Relaxed structures from a DFT study of the reaction RuO4 → RuO3* + O* at a full inhibitor layer of benzenethiol (bound by PhSH → C6H5S* + ½ H2; 2.8 per nm²), less one molecule per cell, on bare TiN(100)

They can include metastable forms and reference structures, such as a clean host or a free molecule. Learned potentials proposed many of the starting structures, and made any amorphous part.

A slab (C24H20N80O4RuS4Ti80), relaxed in r2SCAN+rVV10 with the first 80 atoms held:
213
Lattice="13.3585 0 0 0 13.3585 0 0 0 25" pbc="T T F"
N 0 0 6
N 6.679 0 6
Ti 4.676 0.668 6
Ti 11.355 0.668 6
N 2.672 1.336 6
N 9.351 1.336 6
Ti 0.668 2.004 6
Ti 7.347 2.004 6
N 5.343 2.672 6
N 12.023 2.672 6
Ti 3.34 3.34 6
Ti 10.019 3.34 6
N 1.336 4.008 6
N 8.015 4.008 6
Ti 6.011 4.676 6
Ti 12.691 4.676 6
N 4.008 5.343 6
N 10.687 5.343 6
Ti 2.004 6.011 6
Ti 8.683 6.011 6
N 0 6.679 6
N 6.679 6.679 6
Ti 4.676 7.347 6
Ti 11.355 7.347 6
N 2.672 8.015 6
N 9.351 8.015 6
Ti 0.668 8.683 6
Ti 7.347 8.683 6
N 5.343 9.351 6
N 12.023 9.351 6
Ti 3.34 10.019 6
Ti 10.019 10.019 6
N 1.336 10.687 6
N 8.015 10.687 6
Ti 6.011 11.355 6
Ti 12.691 11.355 6
N 4.008 12.023 6
N 10.687 12.023 6
Ti 2.004 12.691 6
Ti 8.683 12.691 6
Ti 0 0 8.112
Ti 6.679 0 8.112
N 4.676 0.668 8.112
N 11.355 0.668 8.112
Ti 2.672 1.336 8.112
Ti 9.351 1.336 8.112
N 0.668 2.004 8.112
N 7.347 2.004 8.112
Ti 5.343 2.672 8.112
Ti 12.023 2.672 8.112
N 3.34 3.34 8.112
N 10.019 3.34 8.112
Ti 1.336 4.008 8.112
Ti 8.015 4.008 8.112
N 6.011 4.676 8.112
N 12.691 4.676 8.112
Ti 4.008 5.343 8.112
Ti 10.687 5.343 8.112
N 2.004 6.011 8.112
N 8.683 6.011 8.112
Ti 0 6.679 8.112
Ti 6.679 6.679 8.112
N 4.676 7.347 8.112
N 11.355 7.347 8.112
Ti 2.672 8.015 8.112
Ti 9.351 8.015 8.112
N 0.668 8.683 8.112
N 7.347 8.683 8.112
Ti 5.343 9.351 8.112
Ti 12.023 9.351 8.112
N 3.34 10.019 8.112
N 10.019 10.019 8.112
Ti 1.336 10.687 8.112
Ti 8.015 10.687 8.112
N 6.011 11.355 8.112
N 12.691 11.355 8.112
Ti 4.008 12.023 8.112
Ti 10.687 12.023 8.112
N 2.004 12.691 8.112
N 8.683 12.691 8.112
N 0 0.001 10.245
Ti 4.681 0.646 10.218
Ti 11.344 0.677 10.241
N 2.676 1.339 10.241
Ti 0.672 2.009 10.221
Ti 7.355 1.99 10.235
N 5.35 2.679 10.246
N 12.022 2.674 10.238
Ti 3.34 3.367 10.21
Ti 10.019 3.36 10.212
N 1.332 4.011 10.24
Ti 6.01 4.718 10.222
Ti 12.689 4.682 10.224
Ti 2.017 6 10.235
Ti 8.674 6.044 10.243
N 6.68 6.683 10.233
Ti 11.325 7.336 10.232
Ti 4.705 7.353 10.244
N 9.349 8.012 10.235
Ti 0.672 8.709 10.225
N 5.339 9.343 10.225
Ti 3.359 10.035 10.239
Ti 9.981 9.991 10.229
N 8.017 10.679 10.225
Ti 6.03 11.316 10.248
Ti 12.708 11.346 10.215
N 10.681 12.016 10.246
Ti 2.007 12.669 10.22
Ti 8.649 12.67 10.226
N 9.347 1.33 10.256
N 8.012 4.013 10.256
N 10.682 5.343 10.257
N 4.01 5.354 10.258
N 13.355 6.688 10.258
N 2.677 8.018 10.259
Ti 7.346 8.676 10.327
N 12.016 9.347 10.251
N 1.347 10.689 10.265
N 4.02 12.021 10.275
N 6.673 13.349 10.278
Ti 5.351 2.679 12.234
Ti 12.031 2.667 12.241
N 6.026 11.323 12.234
Ti 10.695 12.037 12.224
Ti 13.353 0.002 12.254
N 4.658 0.722 12.26
Ti 9.348 1.346 12.29
Ti 2.663 1.357 12.254
N 0.671 2.002 12.331
N 3.34 3.333 12.261
N 10.019 3.32 12.261
Ti 1.324 3.998 12.284
Ti 8.019 3.979 12.279
N 6.024 4.668 12.318
N 12.712 4.675 12.316
N 8.692 5.979 12.31
Ti 0 6.679 12.272
N 4.631 7.327 12.314
N 11.36 7.337 12.346
Ti 2.631 8.017 12.26
N 0.666 8.685 12.313
N 7.352 8.668 12.301
Ti 12.063 9.361 12.272
N 10.057 10.037 12.305
N 12.657 11.358 12.293
N 2.024 12.729 12.307
Ti 6.642 0.007 12.371
N 11.358 0.667 12.399
N 7.34 2.001 12.369
Ti 3.972 5.329 12.428
Ti 10.698 5.301 12.411
N 1.986 6.022 12.351
N 3.331 10.035 12.367
Ti 1.351 10.749 12.427
Ti 4.029 12.061 12.399
N 8.684 12.699 12.366
Ti 6.659 6.619 12.677
Ti 9.412 7.986 12.678
Ti 5.285 9.36 12.683
Ti 8.04 10.732 12.662
Ru 7.33 8.703 14.283
O 6.682 6.768 14.408
O 9.263 8.066 14.407
O 5.389 9.307 14.411
O 8.047 10.611 14.391
S 5.094 12.908 14.573
S 10.732 4.845 14.814
S 1.139 11.437 14.78
S 3.964 4.935 14.851
H 1.042 4.984 14.887
C 2.741 3.68 15.004
C 9.458 3.658 15.024
C 1.367 3.96 15
H 10.799 1.962 15.052
C 9.766 2.286 15.132
H 7.868 5.114 15.101
C 12.618 9.435 15.102
C 0.62 9.798 15.109
H 11.854 10.207 15.061
H 4.178 2.071 15.19
C 3.126 2.337 15.178
C 8.124 4.06 15.158
C 12.252 8.099 15.235
C 0.424 2.964 15.284
H 12.738 3.257 15.345
H 11.202 7.829 15.254
C 1.598 8.806 15.294
H 2.647 9.089 15.339
C 2.182 1.344 15.418
C 13.234 7.113 15.359
C 1.224 7.476 15.417
C 8.777 1.365 15.465
C 0.823 1.657 15.501
C 7.145 3.125 15.512
H 12.92 6.091 15.531
H 2.525 0.328 15.58
H 9.044 0.32 15.592
H 1.998 6.729 15.568
H 0.104 0.881 15.738
C 7.468 1.79 15.693
H 6.132 3.481 15.672
H 6.714 1.082 16.007
C 5.401 11.843 15.956
H 3.34 11.266 16.107
H 7.509 12.229 16.071
C 4.327 11.169 16.542
C 6.668 11.729 16.526
C 6.865 10.913 17.633
C 4.528 10.361 17.65
H 3.686 9.833 18.084
H 7.86 10.818 18.052
C 5.8 10.22 18.195
H 5.958 9.579 19.054

A slab (C24H20N80O4RuS4Ti80), relaxed in r2SCAN+rVV10 with the first 80 atoms held:
213
Lattice="13.3585 0 0 0 13.3585 0 0 0 25" pbc="T T F"
N 0 0 6
N 6.679 0 6
Ti 4.676 0.668 6
Ti 11.355 0.668 6
N 2.672 1.336 6
N 9.351 1.336 6
Ti 0.668 2.004 6
Ti 7.347 2.004 6
N 5.343 2.672 6
N 12.023 2.672 6
Ti 3.34 3.34 6
Ti 10.019 3.34 6
N 1.336 4.008 6
N 8.015 4.008 6
Ti 6.011 4.676 6
Ti 12.691 4.676 6
N 4.008 5.343 6
N 10.687 5.343 6
Ti 2.004 6.011 6
Ti 8.683 6.011 6
N 0 6.679 6
N 6.679 6.679 6
Ti 4.676 7.347 6
Ti 11.355 7.347 6
N 2.672 8.015 6
N 9.351 8.015 6
Ti 0.668 8.683 6
Ti 7.347 8.683 6
N 5.343 9.351 6
N 12.023 9.351 6
Ti 3.34 10.019 6
Ti 10.019 10.019 6
N 1.336 10.687 6
N 8.015 10.687 6
Ti 6.011 11.355 6
Ti 12.691 11.355 6
N 4.008 12.023 6
N 10.687 12.023 6
Ti 2.004 12.691 6
Ti 8.683 12.691 6
Ti 0 0 8.112
Ti 6.679 0 8.112
N 4.676 0.668 8.112
N 11.355 0.668 8.112
Ti 2.672 1.336 8.112
Ti 9.351 1.336 8.112
N 0.668 2.004 8.112
N 7.347 2.004 8.112
Ti 5.343 2.672 8.112
Ti 12.023 2.672 8.112
N 3.34 3.34 8.112
N 10.019 3.34 8.112
Ti 1.336 4.008 8.112
Ti 8.015 4.008 8.112
N 6.011 4.676 8.112
N 12.691 4.676 8.112
Ti 4.008 5.343 8.112
Ti 10.687 5.343 8.112
N 2.004 6.011 8.112
N 8.683 6.011 8.112
Ti 0 6.679 8.112
Ti 6.679 6.679 8.112
N 4.676 7.347 8.112
N 11.355 7.347 8.112
Ti 2.672 8.015 8.112
Ti 9.351 8.015 8.112
N 0.668 8.683 8.112
N 7.347 8.683 8.112
Ti 5.343 9.351 8.112
Ti 12.023 9.351 8.112
N 3.34 10.019 8.112
N 10.019 10.019 8.112
Ti 1.336 10.687 8.112
Ti 8.015 10.687 8.112
N 6.011 11.355 8.112
N 12.691 11.355 8.112
Ti 4.008 12.023 8.112
Ti 10.687 12.023 8.112
N 2.004 12.691 8.112
N 8.683 12.691 8.112
N 0 0 10.241
Ti 4.668 0.67 10.22
N 9.348 1.334 10.236
Ti 0.62 1.975 10.241
Ti 7.368 1.974 10.228
N 12.018 2.666 10.247
Ti 10.045 3.303 10.229
Ti 3.33 3.367 10.235
Ti 12.672 4.646 10.223
Ti 5.974 4.681 10.217
Ti 2.027 6.017 10.226
Ti 8.696 6.003 10.206
N 0.001 6.672 10.247
N 6.675 6.677 10.237
Ti 4.646 7.337 10.219
Ti 11.332 7.338 10.199
Ti 0.689 8.7 10.209
Ti 7.373 8.67 10.233
N 5.355 9.345 10.237
N 12.029 9.36 10.247
Ti 3.35 10.034 10.223
Ti 10.022 10.038 10.231
N 8.026 10.688 10.25
Ti 6.03 11.368 10.2
Ti 12.689 11.407 10.228
N 10.69 12.021 10.238
Ti 1.99 12.685 10.236
Ti 8.716 12.704 10.25
N 6.683 -0.001 10.265
Ti 11.341 0.663 10.322
N 2.659 1.342 10.259
N 5.344 2.671 10.251
N 1.325 4.004 10.254
N 8.01 3.998 10.253
N 4.001 5.349 10.254
N 10.684 5.332 10.259
N 2.67 8.028 10.272
N 9.356 8.014 10.27
N 1.338 10.69 10.265
N 4.01 12.031 10.263
Ti 8.001 4.016 12.24
Ti -0.001 6.684 12.225
Ti 6.675 6.674 12.231
N 11.399 7.376 12.245
Ti 5.372 9.34 12.247
Ti 12.031 9.347 12.231
N 6.049 11.298 12.186
N 4.654 0.711 12.294
N 11.357 0.674 12.313
Ti 2.679 1.341 12.282
N 0.68 2.014 12.305
Ti 5.31 2.699 12.255
N 3.33 3.346 12.311
N 9.985 3.372 12.327
Ti 1.372 4.014 12.281
N 6.008 4.675 12.338
N 1.978 6.029 12.338
N 8.623 5.977 12.256
N 4.682 7.38 12.331
Ti 9.355 7.949 12.347
N 0.62 8.658 12.251
N 3.412 10.049 12.271
Ti 8.023 10.642 12.29
N 12.714 11.315 12.324
Ti 4.051 12.037 12.346
N 8.65 12.67 12.314
Ti 6.624 13.346 12.341
N 7.317 2.004 12.374
N 12.687 4.69 12.372
Ti 4.012 5.412 12.422
Ti 10.672 5.376 12.36
Ti 2.65 8.054 12.375
N 7.359 8.66 12.373
N 10.027 9.991 12.358
Ti 1.387 10.658 12.364
N 2.028 12.681 12.388
Ti 9.274 1.329 12.714
Ti 12.021 2.751 12.657
Ti 10.677 11.982 12.695
Ti 0.058 13.32 12.688
Ru 11.274 0.565 14.29
O 9.349 1.217 14.448
O 11.918 2.52 14.378
O 13.237 13.336 14.419
S 10.325 6.516 14.543
S 2.087 9.509 14.528
O 10.673 11.997 14.45
S 5.429 12.528 14.559
S 4.018 5.873 14.839
H 8.247 12.048 14.807
H 7.407 6.326 15.01
C 6.315 11.073 14.951
C 7.72 11.113 14.974
H 0.466 2.5 15.129
C 1.533 2.689 15.141
C 2.006 3.997 15.095
C 3.393 4.256 15.103
H 1.308 4.831 15.089
C 2.425 1.612 15.207
C 4.272 3.176 15.236
C 5.654 9.873 15.248
H 12.969 10.843 15.208
H 2.038 0.602 15.288
C 3.787 1.878 15.312
H 5.34 3.357 15.29
H 4.569 9.842 15.254
C 9.298 5.359 15.397
C 0.666 8.963 15.408
C 8.439 9.98 15.351
H 9.52 10.038 15.366
H 4.484 1.067 15.469
C 7.911 5.503 15.504
C 12.958 9.843 15.632
C 6.39 8.762 15.662
C 7.778 8.817 15.728
H 1.498 7.028 15.827
H 10.985 4.139 15.932
H 5.86 7.858 15.945
C 9.919 4.286 16.049
C 0.652 7.688 15.99
H 8.349 7.967 16.073
C 7.178 4.644 16.316
H 6.119 4.831 16.441
C 11.922 9.461 16.478
H 11.131 10.171 16.684
C 9.171 3.402 16.809
C 12.958 7.316 16.813
C 7.802 3.589 16.968
C 11.918 8.204 17.072
H 9.664 2.563 17.285
H 12.953 6.33 17.264
H 7.225 2.915 17.59
H 11.108 7.914 17.729
